Relaxed structures: F-43m AlSb(110) on P63/mmc MoTe2(0001)

4 cells of AlSb(110) on 10 of MoTe2(0001), with [001] along [1-100]; the film is strained by +1.7% and −0.4% in the plane and −0.1% along its normal. The learned potential PET-MAD placed the film on the substrate, for up to three pairs of terminations. DFT then relaxed up to 6 Å on each side of the interface, with the rest of the substrate held and the rest of the film rigid, and the same atoms of each slab alone.

The interface (44 Al, 40 Mo, 44 Sb and 80 Te atoms), relaxed in r2SCAN+rVV10:
208
Lattice="0 6.1415 0 -17.7291 0 0 0 0 64" pbc="T T F"
Te -15.961 1.024 6.781
Te -12.415 1.024 6.781
Te -8.87 1.024 6.781
Te -5.324 1.024 6.781
Te -1.778 1.024 6.781
Te -14.188 4.094 6.781
Te -10.642 4.094 6.781
Te -7.097 4.094 6.781
Te -3.551 4.094 6.781
Te -0.005 4.094 6.781
Mo -14.19 2.048 8.57
Mo -10.644 2.048 8.57
Mo -7.099 2.048 8.57
Mo -3.553 2.048 8.57
Mo -0.007 2.048 8.57
Mo -15.963 5.119 8.57
Mo -12.417 5.119 8.57
Mo -8.871 5.119 8.57
Mo -5.326 5.119 8.57
Mo -1.78 5.119 8.57
Te -15.962 1.024 10.364
Te -12.416 1.024 10.364
Te -8.87 1.024 10.364
Te -5.325 1.024 10.364
Te -1.779 1.024 10.364
Te -14.189 4.094 10.364
Te -10.643 4.094 10.364
Te -7.098 4.094 10.364
Te -3.552 4.094 10.364
Te -0.006 4.094 10.364
Te -14.183 2.047 13.842
Te -10.637 2.047 13.842
Te -7.092 2.047 13.842
Te -3.546 2.047 13.842
Te 0 2.047 13.842
Te -15.956 5.118 13.842
Te -12.41 5.118 13.842
Te -8.865 5.118 13.842
Te -5.319 5.118 13.842
Te -1.773 5.118 13.842
Mo -15.956 1.024 15.637
Mo -12.41 1.024 15.637
Mo -8.865 1.024 15.637
Mo -5.319 1.024 15.637
Mo -1.773 1.024 15.637
Mo -14.183 4.094 15.637
Mo -10.637 4.094 15.637
Mo -7.092 4.094 15.637
Mo -3.546 4.094 15.637
Mo 0 4.094 15.637
Te -14.183 2.047 17.433
Te -10.637 2.047 17.433
Te -7.092 2.047 17.433
Te -3.546 2.047 17.433
Te 0 2.047 17.433
Te -15.956 5.118 17.433
Te -12.41 5.118 17.433
Te -8.865 5.118 17.433
Te -5.319 5.118 17.433
Te -1.773 5.118 17.433
Te -15.956 1.024 20.962
Te -12.41 1.024 20.962
Te -8.865 1.024 20.962
Te -5.319 1.024 20.962
Te -1.773 1.024 20.962
Te -14.183 4.094 20.962
Te -10.637 4.094 20.962
Te -7.092 4.094 20.962
Te -3.546 4.094 20.962
Te 0 4.094 20.962
Mo -14.183 2.047 22.757
Mo -10.637 2.047 22.757
Mo -7.092 2.047 22.757
Mo -3.546 2.047 22.757
Mo 0 2.047 22.757
Mo -15.956 5.118 22.757
Mo -12.41 5.118 22.757
Mo -8.865 5.118 22.757
Mo -5.319 5.118 22.757
Mo -1.773 5.118 22.757
Te -15.956 1.024 24.553
Te -12.41 1.024 24.553
Te -8.865 1.024 24.553
Te -5.319 1.024 24.553
Te -1.773 1.024 24.553
Te -14.183 4.094 24.553
Te -10.637 4.094 24.553
Te -7.092 4.094 24.553
Te -3.546 4.094 24.553
Te 0 4.094 24.553
Te -10.629 2.039 28.029
Te -7.089 2.038 28.03
Te -17.724 2.068 28.017
Te -14.174 2.057 28.021
Te -3.546 2.055 28.022
Te -15.948 5.141 28.011
Te -12.4 5.13 28.021
Te -8.859 5.122 28.028
Te -5.319 5.129 28.022
Te -1.771 5.14 28.011
Mo -15.952 1.04 29.811
Mo -12.407 1.031 29.826
Mo -8.859 1.024 29.836
Mo -5.311 1.03 29.828
Mo -1.766 1.039 29.812
Mo -17.724 4.128 29.8
Mo -14.18 4.112 29.802
Mo -10.633 4.087 29.808
Mo -7.085 4.086 29.809
Mo -3.539 4.11 29.803
Te -17.723 2.089 31.582
Te -14.19 2.076 31.598
Te -10.64 2.052 31.625
Te -7.08 2.05 31.626
Te -3.528 2.074 31.6
Te -15.947 5.133 31.606
Te -12.4 5.112 31.601
Te -8.86 5.098 31.599
Te -5.318 5.11 31.602
Te -1.772 5.132 31.607
Sb -8.893 0.602 35.042
Sb -13.312 0.586 35.057
Sb -4.476 0.589 35.051
Sb -0.029 0.573 35.062
Al -15.534 5.456 35.768
Al -11.1 5.471 35.797
Al -6.686 5.471 35.795
Al -2.255 5.459 35.767
Al -13.327 1.916 37.379
Al -8.893 1.916 37.378
Al -4.459 1.916 37.376
Al -0.029 1.917 37.374
Sb -15.54 3.438 37.461
Sb -11.108 3.436 37.466
Sb -6.678 3.437 37.465
Sb -2.247 3.439 37.459
Sb -13.326 0.415 39.606
Sb -8.893 0.414 39.605
Sb -4.461 0.416 39.605
Sb -0.03 0.418 39.604
Al -15.543 5.032 39.628
Al -11.11 5.031 39.631
Al -6.676 5.031 39.63
Al -2.245 5.031 39.628
Al -13.326 1.953 41.791
Al -8.894 1.953 41.791
Al -4.462 1.953 41.791
Al -0.029 1.953 41.791
Sb -15.542 3.472 41.791
Sb -11.11 3.472 41.791
Sb -6.678 3.472 41.791
Sb -2.245 3.472 41.791
Sb -13.326 0.402 43.968
Sb -8.894 0.402 43.968
Sb -4.461 0.402 43.968
Sb -0.029 0.402 43.968
Al -15.542 5.024 43.968
Al -11.11 5.024 43.968
Al -6.678 5.024 43.968
Al -2.245 5.024 43.968
Al -13.326 1.953 46.144
Al -8.894 1.953 46.144
Al -4.462 1.953 46.144
Al -0.029 1.953 46.144
Sb -15.542 3.472 46.144
Sb -11.11 3.472 46.144
Sb -6.678 3.472 46.144
Sb -2.245 3.472 46.144
Sb -13.326 0.402 48.321
Sb -8.894 0.402 48.321
Sb -4.461 0.402 48.321
Sb -0.029 0.402 48.321
Al -15.542 5.024 48.321
Al -11.11 5.024 48.321
Al -6.678 5.024 48.321
Al -2.245 5.024 48.321
Al -13.326 1.953 50.498
Al -8.894 1.953 50.498
Al -4.462 1.953 50.498
Al -0.029 1.953 50.498
Sb -15.542 3.472 50.498
Sb -11.11 3.472 50.498
Sb -6.678 3.472 50.498
Sb -2.245 3.472 50.498
Sb -13.325 0.428 52.693
Sb -8.892 0.428 52.693
Sb -4.46 0.428 52.693
Sb -0.028 0.428 52.693
Al -15.543 5.042 52.653
Al -11.111 5.042 52.653
Al -6.679 5.042 52.653
Al -2.247 5.042 52.653
Sb -15.54 3.451 54.81
Sb -11.108 3.451 54.81
Sb -6.676 3.451 54.81
Sb -2.243 3.451 54.81
Al -13.324 1.927 54.939
Al -8.892 1.927 54.939
Al -4.459 1.927 54.939
Al -0.027 1.927 54.939
Al -15.549 5.501 56.466
Al -11.117 5.501 56.466
Al -6.684 5.501 56.466
Al -2.252 5.501 56.466
Sb -13.33 0.59 57.258
Sb -8.898 0.59 57.258
Sb -4.465 0.59 57.258
Sb -0.033 0.59 57.258

The strained slab of F-43m AlSb(110) alone (44 Al and 44 Sb atoms), relaxed in r2SCAN+rVV10:
88
Lattice="0 6.1415 0 -17.7291 0 0 0 0 35.84" pbc="T T F"
Sb -13.331 0.601 6.809
Sb -8.899 0.601 6.808
Sb -4.468 0.602 6.808
Sb -0.036 0.6 6.81
Al -15.55 5.511 7.599
Al -11.118 5.511 7.599
Al -6.686 5.511 7.598
Al -2.255 5.51 7.599
Al -13.325 1.935 9.128
Al -8.892 1.935 9.128
Al -4.461 1.935 9.127
Al -0.029 1.934 9.129
Sb -15.541 3.46 9.255
Sb -11.108 3.46 9.256
Sb -6.676 3.461 9.255
Sb -2.244 3.459 9.256
Sb -13.327 0.434 11.373
Sb -8.893 0.434 11.373
Sb -4.462 0.435 11.372
Sb -0.03 0.434 11.374
Al -15.546 5.051 11.413
Al -11.112 5.051 11.413
Al -6.68 5.051 11.413
Al -2.248 5.05 11.413
Al -13.327 1.96 13.566
Al -8.895 1.96 13.566
Al -4.463 1.96 13.566
Al -0.031 1.96 13.566
Sb -15.543 3.48 13.566
Sb -11.111 3.48 13.566
Sb -6.679 3.48 13.566
Sb -2.247 3.48 13.566
Sb -13.327 0.409 15.743
Sb -8.895 0.409 15.743
Sb -4.463 0.409 15.743
Sb -0.03 0.409 15.743
Al -15.543 5.031 15.743
Al -11.111 5.031 15.743
Al -6.679 5.031 15.743
Al -2.247 5.031 15.743
Al -13.327 1.96 17.919
Al -8.895 1.96 17.919
Al -4.463 1.96 17.919
Al -0.031 1.96 17.919
Sb -15.543 3.48 17.919
Sb -11.111 3.48 17.919
Sb -6.679 3.48 17.919
Sb -2.247 3.48 17.919
Sb -13.327 0.409 20.096
Sb -8.895 0.409 20.096
Sb -4.463 0.409 20.096
Sb -0.03 0.409 20.096
Al -15.543 5.031 20.096
Al -11.111 5.031 20.096
Al -6.679 5.031 20.096
Al -2.247 5.031 20.096
Al -13.327 1.96 22.272
Al -8.895 1.96 22.272
Al -4.463 1.96 22.272
Al -0.031 1.96 22.272
Sb -15.543 3.48 22.272
Sb -11.111 3.48 22.272
Sb -6.679 3.48 22.272
Sb -2.247 3.48 22.272
Al -15.545 5.05 24.427
Al -11.112 5.05 24.427
Al -6.68 5.05 24.427
Al -2.248 5.05 24.427
Sb -13.326 0.436 24.468
Sb -8.894 0.436 24.468
Sb -4.461 0.436 24.468
Sb -0.029 0.436 24.468
Sb -15.541 3.458 26.584
Sb -11.109 3.458 26.584
Sb -6.677 3.458 26.584
Sb -2.245 3.458 26.584
Al -13.325 1.934 26.714
Al -8.893 1.934 26.714
Al -4.461 1.934 26.714
Al -0.028 1.934 26.714
Al -15.55 5.508 28.241
Al -11.118 5.508 28.241
Al -6.686 5.508 28.241
Al -2.253 5.508 28.241
Sb -13.331 0.598 29.032
Sb -8.899 0.598 29.032
Sb -4.467 0.598 29.032
Sb -0.035 0.598 29.032
